Relaxed crystal structures

SrMo2O5 (Pmmm), relaxed in r2SCAN:
{"group": "Pmmm", "cell": {"a": 5.465, "b": 5.511, "c": 7.693}, "sites": [["Sr", "1a", 0, 0, 0], ["Sr", "1h", 0.5, 0.5, 0.5], ["Mo", "2r", 0, 0.5, 0.235], ["Mo", "2s", 0.5, 0, 0.2501], ["O", "1b", 0.5, 0, 0], ["O", "1d", 0.5, 0, 0.5], ["O", "8A", 0.2489, 0.2521, 0.2467]]}

SrMo2O5 (R3m), relaxed in r2SCAN:
{"group": "R3m", "cell": {"a": 5.64, "c": 41.733}, "sites": [["Mo", "9b", 0.5186, 0.4814, 0], ["Mo", "3a", 0, 0, 0.0575], ["Mo", "3a", 0, 0, 0.7767], ["Mo", "3a", 0, 0, 0.4988], ["Mo", "3a", 0, 0, 0.2209], ["Mo", "3a", 0, 0, 0.9397], ["Sr", "3a", 0, 0, 0.4111], ["Sr", "3a", 0, 0, 0.1381], ["Sr", "3a", 0, 0, 0.8588], ["Sr", "3a", 0, 0, 0.5842], ["O", "3a", 0, 0, 0.7001], ["O", "3a", 0, 0, 0.3107], ["O", "9b", 0.1672, 0.8328, 0.0275], ["O", "9b", 0.8325, 0.1675, 0.9685], ["O", "9b", 0.8357, 0.1643, 0.0859], ["O", "9b", 0.5016, 0.4984, 0.1385], ["O", "9b", 0.1654, 0.8346, 0.1928], ["O", "9b", 0.832, 0.168, 0.2455]]}

SrMo2O5 (C2/m), relaxed in r2SCAN:
{"group": "C2/m", "cell": {"a": 9.762, "b": 5.667, "c": 28.084, "beta": 97.28}, "sites": [["Sr", "4i", 0.0383, 0, 0.1243], ["Sr", "4i", 0.2384, 0, 0.7038], ["Sr", "4i", 0.3215, 0, 0.9586], ["Sr", "4i", 0.3978, 0, 0.2062], ["Mo", "2a", 0, 0, 0], ["Mo", "2d", 0, 0.5, 0.5], ["Mo", "4i", 0.0134, 0, 0.5879], ["Mo", "4i", 0.08, 0, 0.2476], ["Mo", "4i", 0.283, 0, 0.8353], ["Mo", "4i", 0.3591, 0, 0.0824], ["Mo", "4i", 0.4369, 0, 0.326], ["Mo", "8j", 0.2085, 0.2214, 0.4121], ["O", "4i", 0.0949, 0, 0.7983], ["O", "4i", 0.1164, 0, 0.362], ["O", "4i", 0.187, 0, 0.5541], ["O", "4i", 0.1875, 0, 0.0378], ["O", "4i", 0.2572, 0, 0.2851], ["O", "4i", 0.3205, 0, 0.4554], ["O", "4i", 0.3785, 0, 0.6306], ["O", "4i", 0.4694, 0, 0.874], ["O", "8j", 0.0026, 0.2539, 0.2824], ["O", "8j", 0.0626, 0.2509, 0.9568], ["O", "8j", 0.0653, 0.2556, 0.4554], ["O", "8j", 0.1314, 0.2466, 0.63], ["O", "8j", 0.153, 0.2481, 0.2058], ["O", "8j", 0.2205, 0.2496, 0.8787]]}

SrMo2O5 (P3m1), relaxed in r2SCAN:
{"group": "P3m1", "cell": {"a": 5.757, "c": 20.923}, "sites": [["Mo", "3d", 0.5173, 0.4827, 0], ["Mo", "3d", 0.8517, 0.1483, 0.2826], ["Mo", "3d", 0.1867, 0.8133, 0.5652], ["Mo", "1c", "2/3", "1/3", 0.6785], ["Mo", "1b", "1/3", "2/3", 0.7807], ["Mo", "1a", 0, 0, 0.8811], ["Sr", "1a", 0, 0, 0.1272], ["Sr", "1b", "1/3", "2/3", 0.1446], ["Sr", "1b", "1/3", "2/3", 0.409], ["Sr", "1c", "2/3", "1/3", 0.427], ["Sr", "1a", 0, 0, 0.7183], ["Sr", "1c", "2/3", "1/3", 0.8381], ["O", "1c", "2/3", "1/3", 0.0691], ["O", "3d", 0.1768, 0.8232, 0.0519], ["O", "1b", "1/3", "2/3", 0.9538], ["O", "3d", 0.8319, 0.1681, 0.9394], ["O", "1a", 0, 0, 0.3529], ["O", "3d", 0.5105, 0.4895, 0.3339], ["O", "1c", "2/3", "1/3", 0.2337], ["O", "3d", 0.1571, 0.8429, 0.2223], ["O", "1b", "1/3", "2/3", 0.6316], ["O", "3d", 0.8343, 0.1657, 0.6179], ["O", "1a", 0, 0, 0.5197], ["O", "3d", 0.4907, 0.5093, 0.5042], ["O", "3d", 0.5032, 0.4968, 0.7316], ["O", "3d", 0.1646, 0.8354, 0.8306]]}

SrMo2O5 (Cm), relaxed in r2SCAN:
{"group": "Cm", "cell": {"a": 9.92, "b": 5.714, "c": 13.52, "beta": 90.38}, "sites": [["Mo", "4b", 0.255, 0.2245, 0.007], ["Mo", "2a", 0.3269, 0, 0.1625], ["Mo", "2a", 0.5416, 0, 0.9867], ["Mo", "2a", 0.6649, 0, 0.8277], ["Mo", "2a", 0.6655, 0, 0.3283], ["Mo", "2a", 0.0032, 0, 0.4975], ["Mo", "2a", 0.3352, 0, 0.665], ["Sr", "2a", -0.0123, 0, 0.2252], ["Sr", "2a", 0.333, 0, 0.4123], ["Sr", "2a", 0.6683, 0, 0.5799], ["Sr", "2a", -0.0082, 0, 0.7691], ["O", "2a", 0.6941, 0, 0.0878], ["O", "2a", 0.1463, 0, 0.0927], ["O", "4b", 0.4318, 0.23, 0.0818], ["O", "2a", 0.3567, 0, 0.9202], ["O", "2a", 0.8306, 0, 0.9131], ["O", "4b", 0.5991, 0.2768, 0.9029], ["O", "2a", 0.5023, 0, 0.2581], ["O", "4b", 0.2552, 0.2489, 0.2563], ["O", "2a", 0.83, 0, 0.4176], ["O", "4b", 0.586, 0.249, 0.4156], ["O", "2a", 0.1722, 0, 0.5777], ["O", "4b", 0.4207, 0.2449, 0.5792], ["O", "2a", 0.5055, 0, 0.7409], ["O", "4b", 0.2544, 0.2533, 0.7367]]}

SrMo2O5 (Pmma), relaxed in r2SCAN:
{"group": "Pmma", "cell": {"a": 5.961, "b": 3.85, "c": 8.217}, "sites": [["Sr", "2e", 0.25, 0, 0.1731], ["Mo", "2f", 0.25, 0.5, 0.5224], ["Mo", "2f", 0.25, 0.5, 0.8282], ["O", "2b", 0, 0.5, 0], ["O", "2e", 0.25, 0, 0.5055], ["O", "2e", 0.25, 0, 0.8407], ["O", "4j", 0.0209, 0.5, 0.3276]]}

SrMo2O5 (P2/m), relaxed in r2SCAN:
{"group": "P2/m", "cell": {"a": 4.113, "b": 3.858, "c": 6.147, "beta": 105.06}, "sites": [["Sr", "1a", 0, 0, 0], ["Mo", "2n", 0.634, 0.5, 0.3393], ["O", "1e", 0.5, 0.5, 0], ["O", "2n", 0.1325, 0.5, 0.3182], ["O", "2m", 0.6409, 0, 0.3223]]}

SrMo2O5 (R-3m), relaxed in r2SCAN:
{"group": "R-3m", "cell": {"a": 5.64, "c": 83.455}, "sites": [["Mo", "3a", 0, 0, 0], ["Mo", "3b", 0, 0, 0.5], ["Mo", "18h", 0.1481, 0.8519, 0.084], ["Mo", "6c", 0, 0, 0.7794], ["Mo", "6c", 0, 0, 0.139], ["Mo", "6c", 0, 0, 0.7205], ["Mo", "6c", 0, 0, 0.3611], ["Sr", "6c", 0, 0, 0.4563], ["Sr", "6c", 0, 0, 0.8198], ["Sr", "6c", 0, 0, 0.6801], ["Sr", "6c", 0, 0, 0.0428], ["O", "6c", 0, 0, 0.1007], ["O", "6c", 0, 0, 0.406], ["O", "18h", 0.4995, 0.5005, 0.0977], ["O", "18h", 0.8341, 0.1659, 0.0682], ["O", "18h", 0.831, 0.169, 0.1269], ["O", "18h", 0.1653, 0.8347, 0.1531], ["O", "18h", 0.168, 0.832, 0.0136], ["O", "18h", 0.5015, 0.4985, 0.04]]}

SrMo2O5 (Cccm), relaxed in r2SCAN:
{"group": "Cccm", "cell": {"a": 4.107, "b": 11.816, "c": 7.696}, "sites": [["Sr", "4a", 0, 0, 0.25], ["Mo", "8l", 0.0348, 0.3298, 0], ["O", "4d", 0, 0.5, 0], ["O", "8h", 0, 0.3352, 0.25], ["O", "8l", 0.0218, 0.8454, 0]]}

SrMo2O5 (P-1), relaxed in r2SCAN:
{"group": "P-1", "cell": {"a": 5.743, "b": 7.522, "c": 11.188, "alpha": 73.26, "beta": 79.97, "gamma": 79.73}, "sites": [["Sr", "2i", 0.1073, 0.2415, 0.1958], ["Sr", "2i", 0.2805, 0.2082, 0.7825], ["Mo", "2i", 0.1071, 0.6823, 0.497], ["Mo", "2i", 0.2287, 0.9731, 0.5071], ["Mo", "2i", 0.3143, 0.7599, 0.0393], ["Mo", "2i", 0.4629, 0.3432, 0.4854], ["O", "2i", 0.0498, 0.9376, 0.3693], ["O", "2i", 0.1019, 0.6092, 0.1238], ["O", "2i", 0.1268, 0.4041, 0.5927], ["O", "2i", 0.2211, 0.2552, 0.3977], ["O", "2i", 0.2337, 0.8635, 0.8855], ["O", "2i", 0.2503, 0.7148, 0.6426], ["O", "2i", 0.3021, 0.9411, 0.1124], ["O", "2i", 0.3861, 0.3491, 0.9648], ["O", "2i", 0.3916, 0.612, 0.3699], ["O", "2i", 0.4483, 0.07, 0.6018]]}
